Relaxed structures from a DFT study of these cases:
- an antiparallel bilayer of PtSe2 in AbC AcB stacking; sites lettered from the bottom, anions in capitals
- an antiparallel bilayer of PtSe2 midway between AbC AcB and AbC BaC stacking; sites lettered from the bottom, anions in capitals

They can include metastable forms, forms that only their symmetry keeps from distorting, and reference structures, such as a clean host or a free molecule. Many lattices were held, and may come from another functional.

A free-standing sheet (2 Pt and 4 Se atoms), relaxed in r2SCAN+rVV10:
6
Lattice="3.1932 -1.8436 0 3.1932 1.8436 0 0 0 23" pbc="T T F"
Se 0 0 7.358
Pt 2.129 0 8.689
Se 4.258 0 10.01
Se 0 0 12.987
Pt 4.258 0 14.313
Se 2.129 0 15.643

A free-standing sheet (2 Pt and 4 Se atoms), relaxed in r2SCAN+rVV10 with the layers' lateral shift held:
6
Lattice="3.1932 -1.8436 0 3.1932 1.8436 0 0 0 23" pbc="T T F"
Se 0.001 0 7.283
Pt 2.127 0 8.613
Se 4.258 0 9.938
Se 1.065 0 13.062
Pt 5.32 0 14.387
Se 3.194 0 15.717

A free-standing sheet (2 Pt and 4 Se atoms), relaxed in rev-vdW-DF2:
6
Lattice="3.2153 -1.8564 0 3.2153 1.8564 0 0 0 23" pbc="T T F"
Se 0 0 7.432
Pt 2.144 0 8.769
Se 4.287 0 10.094
Se 0 0 12.902
Pt 4.287 0 14.234
Se 2.144 0 15.569

A free-standing sheet (2 Pt and 4 Se atoms), relaxed in rev-vdW-DF2 with the layers' lateral shift held:
6
Lattice="3.2153 -1.8564 0 3.2153 1.8564 0 0 0 23" pbc="T T F"
Se 0.002 0 7.355
Pt 2.142 0 8.691
Se 4.287 0 10.02
Se 1.072 0 12.98
Pt 5.357 0 14.309
Se 3.217 0 15.645

A free-standing sheet (1 Pt and 2 Se atoms), relaxed in LDA with the lattice free:
3
Lattice="3.1857 -1.8393 0 3.1857 1.8393 0 0 0 17" pbc="T T F"
Se 0 0 7.205
Pt 2.124 0 8.5
Se 4.248 0 9.795

A free-standing sheet (2 Pt and 4 Se atoms), relaxed in LDA:
6
Lattice="3.1857 -1.8393 0 3.1857 1.8393 0 0 0 23" pbc="T T F"
Se 0 0 7.578
Pt 2.124 0 8.88
Se 4.248 0 10.173
Se 0 0 12.823
Pt 4.248 0 14.123
Se 2.124 0 15.423

A free-standing sheet (2 Pt and 4 Se atoms), relaxed in LDA with the layers' lateral shift held:
6
Lattice="3.1857 -1.8393 0 3.1857 1.8393 0 0 0 23" pbc="T T F"
Se 0.003 0 7.501
Pt 2.122 0 8.802
Se 4.247 0 10.098
Se 1.061 0 12.902
Pt 5.307 0 14.198
Se 3.188 0 15.499
